Relaxed structures from a DFT study of these cases:
- RuO4 adsorbed on a full inhibitor layer of 1,3-dimethylimidazol-2-ylidene (bound by IMe → C5H7N2* + ½ H2; 3.4 per nm²) on bare Cu(111)
- the reaction RuO4 → RuO3* + O* at a full inhibitor layer of 1,3-dimethylimidazol-2-ylidene (bound by IMe → C5H7N2* + ½ H2; 3.4 per nm²) on bare Cu(111)
- RuO4 adsorbed on a full inhibitor layer of 1,3-dimethylimidazol-2-ylidene (bound by IMe → C5H7N2* + ½ H2; 3.4 per nm²), less one molecule per cell, on bare Cu(111)
- the reaction RuO4 → RuO3* + O* at a full inhibitor layer of 1,3-dimethylimidazol-2-ylidene (bound by IMe → C5H7N2* + ½ H2; 3.4 per nm²), less one molecule per cell, on bare Cu(111)

They can include metastable forms and reference structures, such as a clean host or a free molecule. Learned potentials proposed many of the starting structures, and made any amorphous part.

A slab (C20Cu108H28N8O4Ru), relaxed in r2SCAN+rVV10 with the first 54 atoms held:
169
Lattice="13.0813 0 0 -6.5407 11.3288 0 0 0 25" pbc="T T F"
Cu 2.907 0 6
Cu 7.267 0 6
Cu 11.628 0 6
Cu 0.727 1.259 6
Cu 5.087 1.259 6
Cu 9.448 1.259 6
Cu -1.454 2.518 6
Cu 2.907 2.518 6
Cu 7.267 2.518 6
Cu 0.727 3.776 6
Cu 5.087 3.776 6
Cu 9.448 3.776 6
Cu -1.454 5.035 6
Cu 2.907 5.035 6
Cu 7.267 5.035 6
Cu -3.634 6.294 6
Cu 0.727 6.294 6
Cu 5.087 6.294 6
Cu -1.454 7.553 6
Cu 2.907 7.553 6
Cu 7.267 7.553 6
Cu -3.634 8.811 6
Cu 0.727 8.811 6
Cu 5.087 8.811 6
Cu -5.814 10.07 6
Cu -1.453 10.07 6
Cu 2.907 10.07 6
Cu 1.454 0 8.056
Cu 5.814 0 8.056
Cu 10.174 0 8.056
Cu -0.727 1.259 8.056
Cu 3.634 1.259 8.056
Cu 7.994 1.259 8.056
Cu 1.454 2.518 8.056
Cu 5.814 2.518 8.056
Cu 10.174 2.518 8.056
Cu -0.727 3.776 8.056
Cu 3.634 3.776 8.056
Cu 7.994 3.776 8.056
Cu -2.907 5.035 8.056
Cu 1.454 5.035 8.056
Cu 5.814 5.035 8.056
Cu -0.727 6.294 8.056
Cu 3.634 6.294 8.056
Cu 7.994 6.294 8.056
Cu -2.907 7.553 8.056
Cu 1.454 7.553 8.056
Cu 5.814 7.553 8.056
Cu -5.087 8.811 8.056
Cu -0.727 8.811 8.056
Cu 3.634 8.811 8.056
Cu -2.907 10.07 8.056
Cu 1.454 10.07 8.056
Cu 5.814 10.07 8.056
Cu 6.517 1.239 10.08
Cu 2.168 1.262 10.095
Cu 10.902 1.281 10.091
Cu -0.029 2.531 10.15
Cu 4.331 2.523 10.134
Cu 8.698 2.513 10.055
Cu -2.169 3.757 10.127
Cu 6.509 3.775 10.117
Cu 0.001 5.024 10.083
Cu 4.363 5.023 10.098
Cu 8.716 5.049 10.131
Cu 2.185 6.278 10.091
Cu 6.531 6.268 10.08
Cu -4.308 7.515 10.092
Cu 4.363 7.534 10.091
Cu -2.186 8.796 10.099
Cu 2.163 8.78 10.127
Cu 6.532 8.784 10.101
Cu -4.377 10.024 10.105
Cu 0.032 10.042 10.149
Cu 4.338 10.055 10.07
Cu -2.188 11.313 10.065
Cu 2.138 11.321 10.086
Cu 6.544 11.295 10.096
Cu 2.151 3.723 10.157
Cu -2.162 6.29 10.155
Cu -0.011 7.575 10.157
Cu 7.393 7.438 12.01
Cu -3.649 11.282 12.049
Cu 0.678 1.227 12.076
Cu 5.044 1.235 12.09
Cu 9.408 1.242 12.057
Cu 7.244 2.521 12.064
Cu 9.428 3.69 12.067
Cu -1.415 4.995 12.127
Cu 2.909 4.995 12.078
Cu 0.748 6.304 12.07
Cu 5.006 8.906 12.122
Cu -1.463 10.086 12.065
Cu 2.864 10.119 12.083
Cu 5.052 11.327 12.061
Cu 7.205 0.069 12.23
Cu 5.048 3.757 12.23
Cu 7.268 4.984 12.194
Cu 5.101 6.26 12.154
Cu 2.928 7.504 12.152
Cu -1.421 7.621 12.232
Cu -3.597 8.77 12.186
Cu 7.212 10.082 12.206
Cu 2.848 2.397 12.315
Cu 11.579 2.444 12.348
Cu 0.715 3.821 12.258
Cu 9.535 6.125 12.317
Cu 0.821 8.824 12.379
O 7.908 8.768 13.515
O 6.707 6.39 13.597
O 4.45 7.64 13.552
C -1.853 8.088 14.15
C 6.884 0.248 14.192
C 3.186 2.175 14.235
C 4.741 4.115 14.177
C 0.426 4.229 14.209
C -3.096 5.948 14.222
C -1.175 2.324 14.272
H 1.896 6.676 14.278
Ru 6.208 8.145 14.285
C 1.23 9.229 14.287
H 9.719 0.705 14.442
H 9.221 3.215 14.386
H 4.212 5.052 14.392
H -2.579 8.888 14.351
H 5.828 0.355 14.469
H 0.963 0.539 14.471
H -0.088 5.166 14.455
H 7.401 1.124 14.602
H 5.725 4.221 14.637
H -0.922 8.381 14.634
H -4.237 10.727 14.631
H 1.424 4.284 14.655
H 7.827 4.236 14.802
N -2.338 6.896 14.826
H 4.468 10.861 14.776
N 4.04 3.029 14.855
N -0.288 3.152 14.885
N 0.864 10.4 14.884
C 1.812 0.255 15.098
C 10.507 0.431 15.147
C 8.821 3.922 15.121
N 2.723 1.374 15.242
N 9.685 5.077 15.232
N 11.442 1.529 15.283
C 2.073 7.066 15.283
N 1.612 8.439 15.337
H 3.144 7.019 15.482
O 6.038 8.752 15.846
H 1.51 6.471 16.003
H 10.07 0.217 16.122
H 8.767 3.434 16.095
H -5.096 11.294 16.081
C 4.117 2.77 16.203
C -0.193 2.88 16.229
C -2.161 6.63 16.163
C 1 10.332 16.251
C 3.29 1.721 16.447
C -2.829 5.478 16.419
C -1.04 1.851 16.482
C 1.48 9.098 16.537
H -1.595 7.285 16.803
H 0.464 3.435 16.875
H 4.737 3.355 16.859
H 0.743 11.162 16.886
H 10.137 4.911 17.326
H 3.058 1.194 17.356
H 11.829 1.308 17.387
H 1.75 8.637 17.472

A slab (C20Cu108H28N8O4Ru), relaxed in r2SCAN+rVV10 with the first 54 atoms held:
169
Lattice="13.0813 0 0 -6.5407 11.3288 0 0 0 25" pbc="T T F"
Cu 2.907 0 6
Cu 7.267 0 6
Cu 11.628 0 6
Cu 0.727 1.259 6
Cu 5.087 1.259 6
Cu 9.448 1.259 6
Cu -1.454 2.518 6
Cu 2.907 2.518 6
Cu 7.267 2.518 6
Cu 0.727 3.776 6
Cu 5.087 3.776 6
Cu 9.448 3.776 6
Cu -1.454 5.035 6
Cu 2.907 5.035 6
Cu 7.267 5.035 6
Cu -3.634 6.294 6
Cu 0.727 6.294 6
Cu 5.087 6.294 6
Cu -1.454 7.553 6
Cu 2.907 7.553 6
Cu 7.267 7.553 6
Cu -3.634 8.811 6
Cu 0.727 8.811 6
Cu 5.087 8.811 6
Cu -5.814 10.07 6
Cu -1.453 10.07 6
Cu 2.907 10.07 6
Cu 1.454 0 8.056
Cu 5.814 0 8.056
Cu 10.174 0 8.056
Cu -0.727 1.259 8.056
Cu 3.634 1.259 8.056
Cu 7.994 1.259 8.056
Cu 1.454 2.518 8.056
Cu 5.814 2.518 8.056
Cu 10.174 2.518 8.056
Cu -0.727 3.776 8.056
Cu 3.634 3.776 8.056
Cu 7.994 3.776 8.056
Cu -2.907 5.035 8.056
Cu 1.454 5.035 8.056
Cu 5.814 5.035 8.056
Cu -0.727 6.294 8.056
Cu 3.634 6.294 8.056
Cu 7.994 6.294 8.056
Cu -2.907 7.553 8.056
Cu 1.454 7.553 8.056
Cu 5.814 7.553 8.056
Cu -5.087 8.811 8.056
Cu -0.727 8.811 8.056
Cu 3.634 8.811 8.056
Cu -2.907 10.07 8.056
Cu 1.454 10.07 8.056
Cu 5.814 10.07 8.056
Cu 6.525 1.242 10.063
Cu 2.17 1.265 10.086
Cu 10.914 1.258 10.133
Cu -0.043 2.52 10.124
Cu 4.312 2.504 10.137
Cu 8.717 2.508 10.061
Cu 2.179 3.77 10.146
Cu 6.509 3.762 10.071
Cu -0.01 5.024 10.077
Cu 4.364 5.033 10.084
Cu 8.748 5.044 10.103
Cu 2.19 6.271 10.12
Cu 6.55 6.29 10.086
Cu 4.341 7.535 10.072
Cu -0.001 7.568 10.119
Cu -2.193 8.793 10.078
Cu 2.151 8.795 10.143
Cu 6.561 8.787 10.084
Cu -4.37 10.034 10.107
Cu 0.01 10.048 10.131
Cu 4.328 10.071 10.077
Cu -2.182 11.316 10.061
Cu 2.138 11.301 10.132
Cu 6.529 11.297 10.087
Cu -2.163 3.768 10.153
Cu -2.189 6.253 10.163
Cu -4.332 7.53 10.179
Cu 0.689 1.252 12.043
Cu 7.275 4.966 12.04
Cu 5.089 8.797 11.982
Cu 2.893 -0.001 12.054
Cu 5.043 1.257 12.107
Cu 9.394 1.251 12.071
Cu 7.244 2.528 12.061
Cu 9.432 3.726 12.093
Cu 0.717 3.763 12.124
Cu 5.072 3.753 12.126
Cu 0.746 6.296 12.062
Cu 5.125 6.262 12.11
Cu -1.462 7.551 12.09
Cu -1.483 10.087 12.055
Cu 7.187 0.068 12.211
Cu -1.378 5.046 12.242
Cu 2.978 5.048 12.202
Cu 2.874 7.529 12.157
Cu 7.327 7.52 12.172
Cu -3.575 8.844 12.231
Cu -5.766 10.062 12.161
Cu 2.852 10.108 12.182
Cu 5.064 11.318 12.153
Cu 2.828 2.449 12.316
Cu 9.436 6.211 12.342
Cu 11.56 2.459 12.352
Cu 0.658 8.821 12.359
O 3.543 8.791 13.541
O 5.918 7.372 13.561
O 5.897 10.102 13.553
C 6.492 0.326 14.097
C 3.834 4.828 14.056
C 2.451 2.792 14.201
H 4.868 4.47 14.194
C -0.838 4.973 14.179
C 9.038 6.529 14.241
C -3.215 8.88 14.197
H 5.434 0.565 14.288
C 11.205 2.721 14.266
H 1.53 6.776 14.335
C 0.643 9.244 14.289
H 0.229 4.857 14.399
H 1.626 0.207 14.502
H 9.273 0.62 14.501
H 8.739 3.841 14.513
H 3.805 5.803 14.548
H -2.153 8.836 14.468
H 0.103 1.092 14.576
H 7.066 1.142 14.552
H 7.044 4.343 14.574
H -1.163 5.916 14.632
H -3.623 9.788 14.647
Ru 5.108 8.715 14.652
H 4.364 11.296 14.728
N 2.969 3.908 14.781
N -3.888 7.75 14.823
N 0.275 10.438 14.838
N -1.528 3.89 14.867
C 1.052 0.924 15.091
C 8.007 4.407 15.091
C 10.149 0.628 15.158
N 1.794 2.161 15.219
N 8.433 5.782 15.213
N 10.68 1.971 15.283
C 1.54 7.157 15.359
N 0.948 8.473 15.375
H 2.576 7.226 15.699
H 0.975 6.484 16.005
H 9.87 0.263 16.146
H 0.858 0.514 16.082
C 2.642 3.978 16.114
H 7.92 3.977 16.089
C -4.424 7.776 16.088
C -1.829 3.877 16.208
C 0.353 10.405 16.213
C 8.171 6.536 16.333
O 5.054 8.672 16.341
C 1.889 2.881 16.388
C 10.697 2.667 16.471
C 0.786 9.169 16.552
H 2.982 4.781 16.745
H -4.416 8.665 16.693
H -1.632 4.722 16.844
H 0.097 11.26 16.814
H 7.643 6.137 17.182
H 1.416 2.554 17.298
H 10.31 2.245 17.383
H 1.008 8.728 17.509

A slab (C20Cu108H28N8), relaxed in r2SCAN+rVV10 with the first 54 atoms held:
164
Lattice="13.0813 0 0 -6.5407 11.3288 0 0 0 25" pbc="T T F"
Cu 2.907 0 6
Cu 7.267 0 6
Cu 11.628 0 6
Cu 0.727 1.259 6
Cu 5.087 1.259 6
Cu 9.448 1.259 6
Cu -1.454 2.518 6
Cu 2.907 2.518 6
Cu 7.267 2.518 6
Cu 0.727 3.776 6
Cu 5.087 3.776 6
Cu 9.448 3.776 6
Cu -1.454 5.035 6
Cu 2.907 5.035 6
Cu 7.267 5.035 6
Cu -3.634 6.294 6
Cu 0.727 6.294 6
Cu 5.087 6.294 6
Cu -1.454 7.553 6
Cu 2.907 7.553 6
Cu 7.267 7.553 6
Cu -3.634 8.811 6
Cu 0.727 8.811 6
Cu 5.087 8.811 6
Cu -5.814 10.07 6
Cu -1.453 10.07 6
Cu 2.907 10.07 6
Cu 1.454 0 8.056
Cu 5.814 0 8.056
Cu 10.174 0 8.056
Cu -0.727 1.259 8.056
Cu 3.634 1.259 8.056
Cu 7.994 1.259 8.056
Cu 1.454 2.518 8.056
Cu 5.814 2.518 8.056
Cu 10.174 2.518 8.056
Cu -0.727 3.776 8.056
Cu 3.634 3.776 8.056
Cu 7.994 3.776 8.056
Cu -2.907 5.035 8.056
Cu 1.454 5.035 8.056
Cu 5.814 5.035 8.056
Cu -0.727 6.294 8.056
Cu 3.634 6.294 8.056
Cu 7.994 6.294 8.056
Cu -2.907 7.553 8.056
Cu 1.454 7.553 8.056
Cu 5.814 7.553 8.056
Cu -5.087 8.811 8.056
Cu -0.727 8.811 8.056
Cu 3.634 8.811 8.056
Cu -2.907 10.07 8.056
Cu 1.454 10.07 8.056
Cu 5.814 10.07 8.056
Cu 6.525 1.239 10.077
Cu 2.174 1.267 10.099
Cu 10.903 1.263 10.104
Cu -0.03 2.513 10.128
Cu 4.321 2.518 10.142
Cu 8.712 2.51 10.064
Cu 6.51 3.766 10.086
Cu -0.012 5.026 10.085
Cu 4.361 5.03 10.073
Cu 8.737 5.045 10.105
Cu 2.192 6.258 10.105
Cu 6.552 6.287 10.077
Cu 4.35 7.549 10.069
Cu 0 7.566 10.121
Cu -2.191 8.789 10.086
Cu 2.142 8.794 10.11
Cu 6.542 8.787 10.085
Cu -4.359 10.026 10.1
Cu 0.009 10.049 10.149
Cu 4.34 10.054 10.069
Cu -2.188 11.313 10.075
Cu 2.135 11.311 10.107
Cu 6.535 11.305 10.065
Cu -2.156 3.764 10.164
Cu 2.181 3.768 10.16
Cu -2.191 6.249 10.181
Cu -4.332 7.537 10.165
Cu 0.669 1.19 12.068
Cu 9.395 1.233 12.064
Cu 5.034 1.259 12.099
Cu 7.237 2.545 12.07
Cu 9.423 3.731 12.081
Cu 0.716 3.759 12.125
Cu 7.244 5.026 12.078
Cu 0.775 6.295 12.061
Cu 5.126 6.346 12.071
Cu -1.425 7.556 12.098
Cu 2.937 7.562 12.09
Cu 7.256 7.552 12.139
Cu 5.083 8.802 12.133
Cu 7.248 10.033 12.103
Cu -1.471 10.073 12.074
Cu 2.908 10.059 12.093
Cu -3.662 11.304 12.074
Cu 5.073 11.257 12.078
Cu 7.204 0.065 12.229
Cu 5.068 3.783 12.158
Cu 2.998 5.066 12.212
Cu 2.812 2.429 12.318
Cu 11.566 2.406 12.323
Cu -1.377 5.025 12.284
Cu 9.408 6.233 12.314
Cu -3.589 8.828 12.261
Cu 0.761 8.808 12.379
C 4.004 4.731 14.02
H 5.031 4.328 14.138
C 6.694 0.279 14.159
C 2.545 2.761 14.218
C -0.705 4.824 14.191
C 9.336 6.469 14.247
C -3.019 8.863 14.192
C 11.405 2.541 14.258
H 1.627 6.699 14.294
C 0.832 9.195 14.309
H 5.645 0.518 14.382
H 0.435 0.947 14.393
H 0.379 4.764 14.357
H -1.974 9.099 14.426
H 9.628 0.36 14.453
H 9.11 3.673 14.481
H 4.037 5.705 14.513
H 7.291 1.089 14.596
H 7.489 4.342 14.69
H -1.048 5.734 14.698
H -3.627 9.647 14.654
H 4.717 11.05 14.68
N 3.127 3.853 14.78
N -1.288 3.681 14.888
N -3.353 7.612 14.871
N 0.494 10.384 14.883
H 1.867 0.084 14.956
C 10.495 0.371 15.121
C 8.486 4.288 15.135
C 1.185 0.904 15.187
N 10.997 1.721 15.275
N 1.906 2.154 15.263
N 9.049 5.614 15.274
C 1.693 7.069 15.322
N 1.124 8.394 15.38
H 2.748 7.108 15.604
H 1.153 6.395 15.987
H 0.69 0.727 16.141
H 8.432 3.827 16.12
C 2.861 3.931 16.127
H 3.664 11.318 16.1
C -3.38 7.47 16.239
C -1.442 3.579 16.25
C 0.561 10.318 16.256
C 2.083 2.861 16.431
C 11.133 2.344 16.498
C 9.265 6.213 16.496
C 0.965 9.065 16.573
H 3.246 4.724 16.745
H -1.189 4.389 16.913
H -3.091 8.269 16.899
H 0.312 11.163 16.875
H 10.853 1.861 17.419
H 1.635 2.549 17.359
H 9.086 5.697 17.423
H 1.157 8.596 17.523

A slab (C20Cu108H28N8O4Ru), relaxed in r2SCAN+rVV10 with the first 54 atoms held:
169
Lattice="13.0813 0 0 -6.5407 11.3288 0 0 0 25" pbc="T T F"
Cu 2.907 0 6
Cu 7.267 0 6
Cu 11.628 0 6
Cu 0.727 1.259 6
Cu 5.087 1.259 6
Cu 9.448 1.259 6
Cu -1.454 2.518 6
Cu 2.907 2.518 6
Cu 7.267 2.518 6
Cu 0.727 3.776 6
Cu 5.087 3.776 6
Cu 9.448 3.776 6
Cu -1.454 5.035 6
Cu 2.907 5.035 6
Cu 7.267 5.035 6
Cu -3.634 6.294 6
Cu 0.727 6.294 6
Cu 5.087 6.294 6
Cu -1.454 7.553 6
Cu 2.907 7.553 6
Cu 7.267 7.553 6
Cu -3.634 8.811 6
Cu 0.727 8.811 6
Cu 5.087 8.811 6
Cu -5.814 10.07 6
Cu -1.453 10.07 6
Cu 2.907 10.07 6
Cu 1.454 0 8.056
Cu 5.814 0 8.056
Cu 10.174 0 8.056
Cu -0.727 1.259 8.056
Cu 3.634 1.259 8.056
Cu 7.994 1.259 8.056
Cu 1.454 2.518 8.056
Cu 5.814 2.518 8.056
Cu 10.174 2.518 8.056
Cu -0.727 3.776 8.056
Cu 3.634 3.776 8.056
Cu 7.994 3.776 8.056
Cu -2.907 5.035 8.056
Cu 1.454 5.035 8.056
Cu 5.814 5.035 8.056
Cu -0.727 6.294 8.056
Cu 3.634 6.294 8.056
Cu 7.994 6.294 8.056
Cu -2.907 7.553 8.056
Cu 1.454 7.553 8.056
Cu 5.814 7.553 8.056
Cu -5.087 8.811 8.056
Cu -0.727 8.811 8.056
Cu 3.634 8.811 8.056
Cu -2.907 10.07 8.056
Cu 1.454 10.07 8.056
Cu 5.814 10.07 8.056
Cu 13.067 0 10.042
Cu 6.511 1.237 10.075
Cu 10.892 1.279 10.09
Cu -0.033 2.518 10.13
Cu 4.331 2.527 10.136
Cu 8.707 2.513 10.06
Cu 2.154 3.723 10.13
Cu -2.159 3.779 10.149
Cu 6.512 3.758 10.07
Cu -0.012 5.031 10.07
Cu 4.37 5.021 10.082
Cu 8.748 5.046 10.091
Cu 2.18 6.283 10.062
Cu 6.541 6.284 10.112
Cu 4.365 7.539 10.09
Cu -0.013 7.583 10.121
Cu -2.203 8.786 10.1
Cu 2.155 8.782 10.116
Cu 6.532 8.766 10.094
Cu -4.365 10.046 10.096
Cu 0.011 10.05 10.139
Cu 4.352 10.039 10.097
Cu -2.214 11.308 10.11
Cu 2.141 11.307 10.097
Cu 2.197 1.232 10.179
Cu -2.159 6.28 10.186
Cu 8.736 7.523 10.179
Cu 2.89 4.991 12.041
Cu 7.297 4.997 12.046
Cu 0.753 6.321 12.019
Cu 7.157 10.108 12.003
Cu 0.667 1.248 12.081
Cu 9.396 1.237 12.061
Cu 5.027 1.257 12.085
Cu 7.26 2.521 12.052
Cu 9.433 3.715 12.081
Cu 2.896 7.484 12.127
Cu -1.448 10.085 12.077
Cu 2.892 10.097 12.108
Cu 5.043 11.317 12.065
Cu 7.193 0.075 12.217
Cu 0.694 3.791 12.17
Cu 5.106 3.792 12.184
Cu 5.114 6.245 12.172
Cu 7.291 7.482 12.222
Cu -1.407 7.632 12.188
Cu -3.641 8.806 12.182
Cu 5.082 8.864 12.236
Cu 11.55 2.428 12.294
Cu 2.856 2.466 12.342
Cu -1.348 5.019 12.256
Cu -3.556 6.172 12.301
Cu 0.826 8.847 12.342
Cu -3.684 11.269 12.292
O 4.342 7.539 13.339
O -3.936 9.922 13.833
C -0.235 4.634 14.045
C 5.046 4.195 14.134
C -1.492 8.01 14.136
C 6.819 0.235 14.173
C 11.471 2.594 14.227
H 0.829 4.43 14.247
C -3.218 6.205 14.234
O 7.407 7.47 14.159
C 1.28 9.265 14.249
H 0.775 1.241 14.349
C 2.992 2.785 14.266
H 1.813 6.644 14.306
Ru 7.423 9.242 14.281
H 5.756 0.302 14.44
H 9.541 0.653 14.358
H 8.45 3.879 14.371
H 5.166 5.242 14.433
H -1.737 9.042 14.41
H 5.899 3.633 14.526
H -0.42 5.621 14.475
H 7.303 1.124 14.594
H -0.514 7.782 14.56
N -1.005 3.66 14.807
N 3.869 3.67 14.811
N -2.44 7.145 14.82
N 0.831 10.399 14.859
H 7.289 5.084 14.981
H 4.451 11.149 14.981
C 10.27 0.618 15.173
C 8.232 4.578 15.185
C 2.172 7.108 15.227
H 3.261 7.099 15.188
C 1.291 1.289 15.311
N 10.945 1.897 15.27
N 2.213 2.403 15.318
N 9.278 5.563 15.284
N 1.673 8.47 15.293
O 6.421 10.186 15.279
H 1.836 0.358 15.452
H 9.754 0.423 16.111
H 0.556 1.417 16.102
H 8.169 4.029 16.125
H 1.788 6.554 16.085
C -1.151 3.64 16.173
C 3.628 3.852 16.154
C -2.567 7.124 16.19
C 0.925 10.306 16.227
C 11.213 2.526 16.467
C 2.583 3.049 16.475
C -3.437 6.128 16.482
C 1.463 9.093 16.501
H 4.22 4.525 16.748
H -0.755 4.419 16.802
H -2.03 7.815 16.817
H 0.603 11.104 16.872
H 10.878 2.125 17.409
H 2.08 2.871 17.41
H 9.257 5.773 17.421
H 1.718 8.623 17.435

A slab (C20Cu108H28N8O4Ru, net moment 1.6 μB), relaxed in r2SCAN+rVV10 with the first 54 atoms held:
169
Lattice="13.0813 0 0 -6.5407 11.3288 0 0 0 25" pbc="T T F"
Cu 2.907 0 6
Cu 7.267 0 6
Cu 11.628 0 6
Cu 0.727 1.259 6
Cu 5.087 1.259 6
Cu 9.448 1.259 6
Cu -1.454 2.518 6
Cu 2.907 2.518 6
Cu 7.267 2.518 6
Cu 0.727 3.776 6
Cu 5.087 3.776 6
Cu 9.448 3.776 6
Cu -1.454 5.035 6
Cu 2.907 5.035 6
Cu 7.267 5.035 6
Cu -3.634 6.294 6
Cu 0.727 6.294 6
Cu 5.087 6.294 6
Cu -1.454 7.553 6
Cu 2.907 7.553 6
Cu 7.267 7.553 6
Cu -3.634 8.811 6
Cu 0.727 8.811 6
Cu 5.087 8.811 6
Cu -5.814 10.07 6
Cu -1.453 10.07 6
Cu 2.907 10.07 6
Cu 1.454 0 8.056
Cu 5.814 0 8.056
Cu 10.174 0 8.056
Cu -0.727 1.259 8.056
Cu 3.634 1.259 8.056
Cu 7.994 1.259 8.056
Cu 1.454 2.518 8.056
Cu 5.814 2.518 8.056
Cu 10.174 2.518 8.056
Cu -0.727 3.776 8.056
Cu 3.634 3.776 8.056
Cu 7.994 3.776 8.056
Cu -2.907 5.035 8.056
Cu 1.454 5.035 8.056
Cu 5.814 5.035 8.056
Cu -0.727 6.294 8.056
Cu 3.634 6.294 8.056
Cu 7.994 6.294 8.056
Cu -2.907 7.553 8.056
Cu 1.454 7.553 8.056
Cu 5.814 7.553 8.056
Cu -5.087 8.811 8.056
Cu -0.727 8.811 8.056
Cu 3.634 8.811 8.056
Cu -2.907 10.07 8.056
Cu 1.454 10.07 8.056
Cu 5.814 10.07 8.056
Cu 6.528 11.323 10.047
Cu 6.513 1.237 10.076
Cu 10.891 1.277 10.089
Cu -0.033 2.515 10.129
Cu 4.332 2.528 10.137
Cu 8.708 2.514 10.06
Cu 2.153 3.722 10.13
Cu -2.159 3.777 10.149
Cu 6.513 3.76 10.072
Cu -0.013 5.028 10.069
Cu 4.371 5.021 10.082
Cu 8.749 5.045 10.092
Cu 2.178 6.281 10.061
Cu 6.543 6.287 10.115
Cu 4.364 7.537 10.086
Cu -0.012 7.582 10.12
Cu -2.201 8.786 10.101
Cu 2.155 8.783 10.113
Cu 6.531 8.766 10.096
Cu -4.363 10.046 10.095
Cu 0.014 10.049 10.138
Cu 4.351 10.039 10.096
Cu -2.211 11.308 10.108
Cu 2.142 11.308 10.098
Cu 2.195 1.234 10.172
Cu -2.159 6.279 10.187
Cu 8.734 7.521 10.184
Cu 2.889 4.989 12.04
Cu 7.298 4.997 12.047
Cu 0.75 6.315 12.018
Cu 7.163 10.102 12.011
Cu 0.671 1.244 12.081
Cu 9.396 1.238 12.063
Cu 5.033 1.259 12.086
Cu 7.261 2.523 12.053
Cu 9.435 3.714 12.083
Cu 2.888 7.48 12.12
Cu -1.443 10.087 12.075
Cu 2.889 10.097 12.109
Cu 5.044 11.313 12.065
Cu 7.197 0.076 12.22
Cu 0.693 3.789 12.171
Cu 5.105 3.793 12.188
Cu 5.112 6.246 12.169
Cu 7.29 7.485 12.236
Cu -1.404 7.629 12.189
Cu -3.632 8.804 12.176
Cu 5.077 8.863 12.224
Cu 11.554 2.422 12.293
Cu 2.857 2.466 12.343
Cu -1.352 5.014 12.255
Cu -3.559 6.174 12.303
Cu 0.826 8.844 12.34
Cu -3.677 11.276 12.263
O 4.335 7.545 13.325
O -3.859 9.93 13.874
C -0.238 4.626 14.043
C 5.032 4.203 14.136
C -1.464 7.979 14.142
C 6.832 0.227 14.179
C 11.478 2.579 14.228
H 0.825 4.42 14.244
C -3.222 6.204 14.236
O 7.348 7.48 14.185
C 1.288 9.254 14.247
H 0.811 1.192 14.345
C 2.984 2.784 14.269
H 1.824 6.63 14.301
Ru 7.551 9.251 14.297
H 5.771 0.295 14.449
H 9.59 0.597 14.355
H 8.407 3.902 14.374
H 5.151 5.25 14.434
H -1.676 9.014 14.43
H 5.884 3.641 14.531
H -0.421 5.612 14.475
H 7.321 1.114 14.598
H -0.489 7.72 14.555
N -1.008 3.652 14.806
N 3.853 3.678 14.811
N -2.43 7.132 14.825
N 0.845 10.389 14.861
H 7.266 5.134 14.969
H 4.511 11.129 15.006
C 10.309 0.586 15.179
C 8.195 4.609 15.182
C 2.185 7.096 15.221
H 3.275 7.088 15.178
C 1.288 1.284 15.324
N 10.956 1.88 15.271
N 2.201 2.406 15.321
N 9.26 5.573 15.285
N 1.687 8.458 15.289
O 6.446 10.135 15.277
H 1.834 0.366 15.528
H 9.784 0.39 16.112
H 0.522 1.435 16.081
H 8.114 4.065 16.124
H 1.805 6.542 16.08
C -1.16 3.636 16.171
C 3.604 3.869 16.152
C -2.562 7.114 16.194
C 0.947 10.294 16.227
C 11.213 2.516 16.467
C 2.562 3.064 16.474
C -3.449 6.133 16.483
C 1.484 9.081 16.497
H 4.191 4.55 16.744
H -0.774 4.42 16.798
H -2.015 7.795 16.823
H 0.631 11.093 16.875
H 10.879 2.115 17.408
H 2.055 2.891 17.408
H 9.234 5.786 17.422
H 1.746 8.61 17.43
